Relaxed structures from a DFT study of these cases:
- (cyclopentadienyl)tris(dimethylamido)hafnium adsorbed on a full inhibitor layer of trichloro(propyl)silane (bound by Si(nPr)Cl3 → SiC3H7Cl2* + Cl*; 2.0 per nm²) on bare Cu(111)
- the reaction HfCp(NMe2)3 → C11H22HfN3* + H* (by C-H scission; HfCp(NMe2)3 = (cyclopentadienyl)tris(dimethylamido)hafnium) at a full inhibitor layer of trichloro(propyl)silane (bound by Si(nPr)Cl3 → SiC3H7Cl2* + Cl*; 2.0 per nm²) on bare Cu(111)
- the reaction [C3H7Cl2Si]* + HfCp(NMe2)3 → NMe2* + [C3H7Cl2Si]Hf(C5H5)(NMe2)2* (HfCp(NMe2)3 = (cyclopentadienyl)tris(dimethylamido)hafnium) at a full inhibitor layer of trichloro(propyl)silane (bound by Si(nPr)Cl3 → SiC3H7Cl2* + Cl*; 2.0 per nm²) on bare Cu(111)
- the reaction HfCp(NMe2)3 → Hf(C5H5)(NMe2)2* + NMe2* (HfCp(NMe2)3 = (cyclopentadienyl)tris(dimethylamido)hafnium) at a full inhibitor layer of trichloro(propyl)silane (bound by Si(nPr)Cl3 → SiC3H7Cl2* + Cl*; 2.0 per nm²) on bare Cu(111)
- (cyclopentadienyl)tris(dimethylamido)hafnium adsorbed on a full inhibitor layer of trichloro(propyl)silane (bound by Si(nPr)Cl3 → SiC3H7Cl2* + Cl*; 2.0 per nm²), less one molecule per cell, on bare Cu(111)
- the reaction HfCp(NMe2)3 → C11H22HfN3* + H* (by C-H scission; HfCp(NMe2)3 = (cyclopentadienyl)tris(dimethylamido)hafnium) at a full inhibitor layer of trichloro(propyl)silane (bound by Si(nPr)Cl3 → SiC3H7Cl2* + Cl*; 2.0 per nm²), less one molecule per cell, on bare Cu(111)

They can include metastable forms and reference structures, such as a clean host or a free molecule. Learned potentials proposed many of the starting structures, and made any amorphous part.

A slab (C17Cl6Cu108H37HfN3Si2), relaxed in r2SCAN+rVV10 with the first 54 atoms held:
174
Lattice="13.0813 0 0 -6.5407 11.3288 0 0 0 27.5" pbc="T T F"
Cu 2.907 0 6
Cu 7.267 0 6
Cu 11.628 0 6
Cu 0.727 1.259 6
Cu 5.087 1.259 6
Cu 9.448 1.259 6
Cu -1.454 2.518 6
Cu 2.907 2.518 6
Cu 7.267 2.518 6
Cu 0.727 3.776 6
Cu 5.087 3.776 6
Cu 9.448 3.776 6
Cu -1.454 5.035 6
Cu 2.907 5.035 6
Cu 7.267 5.035 6
Cu -3.634 6.294 6
Cu 0.727 6.294 6
Cu 5.087 6.294 6
Cu -1.454 7.553 6
Cu 2.907 7.553 6
Cu 7.267 7.553 6
Cu -3.634 8.811 6
Cu 0.727 8.811 6
Cu 5.087 8.811 6
Cu -5.814 10.07 6
Cu -1.453 10.07 6
Cu 2.907 10.07 6
Cu 1.454 0 8.055
Cu 5.814 0 8.055
Cu 10.174 0 8.055
Cu -0.727 1.259 8.055
Cu 3.634 1.259 8.055
Cu 7.994 1.259 8.055
Cu 1.454 2.518 8.055
Cu 5.814 2.518 8.055
Cu 10.174 2.518 8.055
Cu -0.727 3.776 8.055
Cu 3.634 3.776 8.055
Cu 7.994 3.776 8.055
Cu -2.907 5.035 8.055
Cu 1.454 5.035 8.055
Cu 5.814 5.035 8.055
Cu -0.727 6.294 8.055
Cu 3.634 6.294 8.055
Cu 7.994 6.294 8.055
Cu -2.907 7.553 8.055
Cu 1.454 7.553 8.055
Cu 5.814 7.553 8.055
Cu -5.087 8.811 8.055
Cu -0.727 8.811 8.055
Cu 3.634 8.811 8.055
Cu -2.907 10.07 8.055
Cu 1.454 10.07 8.055
Cu 5.814 10.07 8.055
Cu 6.53 1.241 10.063
Cu 10.897 1.247 10.109
Cu 2.177 1.251 10.073
Cu -0.016 2.515 10.117
Cu 4.358 2.505 10.089
Cu 8.712 2.49 10.111
Cu 2.153 3.769 10.101
Cu 6.538 3.754 10.096
Cu 10.908 3.756 10.12
Cu -0.004 5.034 10.073
Cu 4.359 5.027 10.086
Cu 8.711 5.027 10.085
Cu -2.183 6.272 10.098
Cu 2.173 6.274 10.101
Cu 6.54 6.294 10.093
Cu -0.001 7.542 10.126
Cu 4.367 7.544 10.096
Cu 8.708 7.542 10.091
Cu -2.182 8.811 10.101
Cu 2.16 8.797 10.102
Cu 6.54 8.806 10.102
Cu -4.381 10.058 10.099
Cu -0.009 10.064 10.123
Cu 4.371 10.058 10.112
Cu -2.168 11.311 10.118
Cu 2.173 11.327 10.12
Cu 6.532 11.309 10.128
Cu 2.904 0.002 12.102
Cu 0.761 1.26 12.101
Cu 5.069 1.274 12.147
Cu 2.894 2.518 12.11
Cu 5.067 3.779 12.119
Cu 9.414 3.784 12.095
Cu 2.923 5.006 12.121
Cu 7.255 5.013 12.128
Cu 5.088 6.256 12.125
Cu 9.425 6.279 12.109
Cu -1.482 7.531 12.103
Cu 2.911 7.53 12.105
Cu -3.651 8.789 12.108
Cu 2.901 10.036 12.09
Cu 7.257 0.021 12.16
Cu 9.431 1.252 12.176
Cu -1.446 2.523 12.189
Cu 7.247 2.517 12.163
Cu 0.713 3.791 12.197
Cu -1.445 5.016 12.159
Cu 0.738 6.275 12.154
Cu 7.258 7.532 12.156
Cu 0.742 8.8 12.176
Cu 5.087 8.775 12.163
Cu -5.797 10.057 12.199
Cu -1.509 10.054 12.194
Cu 5.105 11.282 12.16
H 6.534 1.291 13.083
Cl 10.919 1.168 14.052
Si -0.064 4.821 14.22
Cl -0.335 9.607 14.216
Si 6.819 8.037 14.313
H 3.199 1.363 14.532
H 7.74 5.068 14.54
H 1.009 1.931 14.761
Cl -1.882 5.877 14.796
Cl 1.405 6.215 14.939
Cl 4.778 8.044 14.947
C 3.809 0.602 15.019
H 4.611 2.904 15.009
Cl -5.663 9.979 15.021
H -3.081 10.903 14.989
H 6.291 2.357 15.132
H 2.293 10.639 15.095
H 6.267 5.256 15.475
C 7.348 5.439 15.5
C 5.305 2.302 15.603
H -1.034 3.048 15.584
H 2.029 3.103 15.585
C -0.074 3.571 15.625
C 7.625 6.935 15.609
H 8.705 7.116 15.554
H 7.78 0.564 15.743
N 4.881 0.904 15.65
C 1.072 2.57 15.653
H -2.668 8.658 15.747
C 1.95 11.094 16.035
H 2.464 8.474 16.297
H 9.34 0.273 16.51
H 7.857 3.574 16.507
H -0.076 4.179 16.539
H 5.392 2.699 16.612
C 7.993 4.651 16.636
H 7.289 7.321 16.58
H 9.067 4.846 16.678
C -2.276 8.859 16.733
H -0.485 7.549 16.803
H 1.873 0.991 16.916
C 1.045 1.705 16.907
N 1.324 10.123 16.912
H 0.115 1.134 16.963
Hf -0.579 10.705 17.002
C 2.194 9.015 17.211
C -1.127 8.264 17.296
H -3.689 10.384 17.538
H 7.564 4.933 17.601
H 3.129 9.359 17.674
C -2.802 9.782 17.673
H 1.123 2.32 17.807
H 1.709 8.316 17.89
N 6.242 0.93 18.303
H 4.183 1.402 18.352
H 8.31 0.735 18.602
C -0.938 8.821 18.584
H 5.255 2.728 18.825
C -1.976 9.752 18.82
C 5.115 1.637 18.875
H 7.671 2.364 18.905
C 7.461 1.289 19
H -0.134 8.592 19.268
H -2.106 10.343 19.713
H 4.972 1.387 19.939
H 7.387 1.069 20.077

A slab (C6Cl6Cu108H14Si2), relaxed in r2SCAN+rVV10 with the first 54 atoms held:
136
Lattice="13.0813 0 0 -6.5407 11.3288 0 0 0 25" pbc="T T F"
Cu 2.907 0 6
Cu 7.267 0 6
Cu 11.628 0 6
Cu 0.727 1.259 6
Cu 5.087 1.259 6
Cu 9.448 1.259 6
Cu -1.454 2.518 6
Cu 2.907 2.518 6
Cu 7.267 2.518 6
Cu 0.727 3.776 6
Cu 5.087 3.776 6
Cu 9.448 3.776 6
Cu -1.454 5.035 6
Cu 2.907 5.035 6
Cu 7.267 5.035 6
Cu -3.634 6.294 6
Cu 0.727 6.294 6
Cu 5.087 6.294 6
Cu -1.454 7.553 6
Cu 2.907 7.553 6
Cu 7.267 7.553 6
Cu -3.634 8.811 6
Cu 0.727 8.811 6
Cu 5.087 8.811 6
Cu -5.814 10.07 6
Cu -1.453 10.07 6
Cu 2.907 10.07 6
Cu 1.454 0 8.056
Cu 5.814 0 8.056
Cu 10.174 0 8.056
Cu -0.727 1.259 8.056
Cu 3.634 1.259 8.056
Cu 7.994 1.259 8.056
Cu 1.454 2.518 8.056
Cu 5.814 2.518 8.056
Cu 10.174 2.518 8.056
Cu -0.727 3.776 8.056
Cu 3.634 3.776 8.056
Cu 7.994 3.776 8.056
Cu -2.907 5.035 8.056
Cu 1.454 5.035 8.056
Cu 5.814 5.035 8.056
Cu -0.727 6.294 8.056
Cu 3.634 6.294 8.056
Cu 7.994 6.294 8.056
Cu -2.907 7.553 8.056
Cu 1.454 7.553 8.056
Cu 5.814 7.553 8.056
Cu -5.087 8.811 8.056
Cu -0.727 8.811 8.056
Cu 3.634 8.811 8.056
Cu -2.907 10.07 8.056
Cu 1.454 10.07 8.056
Cu 5.814 10.07 8.056
Cu 6.536 1.236 10.107
Cu 10.895 1.245 10.104
Cu 2.177 1.251 10.082
Cu -0.02 2.509 10.102
Cu 4.353 2.506 10.085
Cu 8.72 2.496 10.105
Cu 2.163 3.759 10.089
Cu 6.534 3.767 10.084
Cu 10.906 3.757 10.133
Cu -0.016 5.037 10.092
Cu 4.355 5.021 10.087
Cu 8.709 5.024 10.088
Cu -2.183 6.268 10.1
Cu 2.164 6.267 10.1
Cu 6.539 6.289 10.09
Cu 0.003 7.539 10.13
Cu 4.368 7.546 10.094
Cu 8.707 7.544 10.085
Cu -2.179 8.812 10.099
Cu 2.162 8.796 10.097
Cu 6.533 8.81 10.095
Cu -4.382 10.057 10.104
Cu -0.007 10.059 10.108
Cu 4.369 10.056 10.116
Cu -2.175 11.306 10.109
Cu 2.168 11.327 10.123
Cu 6.529 11.305 10.126
Cu 0.757 1.252 12.088
Cu 5.055 1.277 12.113
Cu 2.901 2.507 12.136
Cu 7.241 2.527 12.123
Cu 0.72 3.781 12.127
Cu 5.082 3.758 12.125
Cu 9.404 3.79 12.107
Cu 2.929 5.001 12.111
Cu 7.25 5.023 12.132
Cu 5.079 6.247 12.111
Cu 9.419 6.286 12.107
Cu -1.489 7.524 12.099
Cu 2.914 7.519 12.091
Cu 7.249 7.546 12.137
Cu -3.638 8.782 12.11
Cu 2.911 10.029 12.079
Cu -3.637 11.323 12.11
Cu 7.254 0.026 12.175
Cu 9.407 1.269 12.175
Cu -1.439 2.514 12.178
Cu -1.474 5.03 12.203
Cu 0.735 6.27 12.195
Cu 0.733 8.775 12.16
Cu 5.088 8.765 12.195
Cu -5.802 10.051 12.208
Cu -1.502 10.059 12.182
Cu 5.094 11.289 12.157
Cl 10.894 1.19 14.024
Cl 0.021 10.053 14.022
Si 0.297 4.549 14.24
Si 6.708 8.334 14.235
H 2.557 2.45 14.392
H 7.121 5.3 14.379
Cl 1.232 6.384 14.831
Cl -1.704 4.908 14.894
Cl 4.684 8.539 14.887
Cl -5.547 10.201 14.875
H 8.522 7.15 15.344
H 0.296 2.433 15.441
C 2.404 2.938 15.372
H 3.033 3.835 15.36
C 6.914 5.697 15.39
C 0.935 3.322 15.511
H 5.823 5.684 15.492
C 7.433 7.127 15.481
H 3.912 1.69 16.307
H 7.18 3.747 16.302
H 8.638 4.743 16.29
C 7.553 4.767 16.412
H 2.263 1.08 16.477
C 2.873 1.985 16.464
H 0.746 3.777 16.491
H 7.224 7.55 16.472
H 2.796 2.452 17.448
H 7.339 5.1 17.43
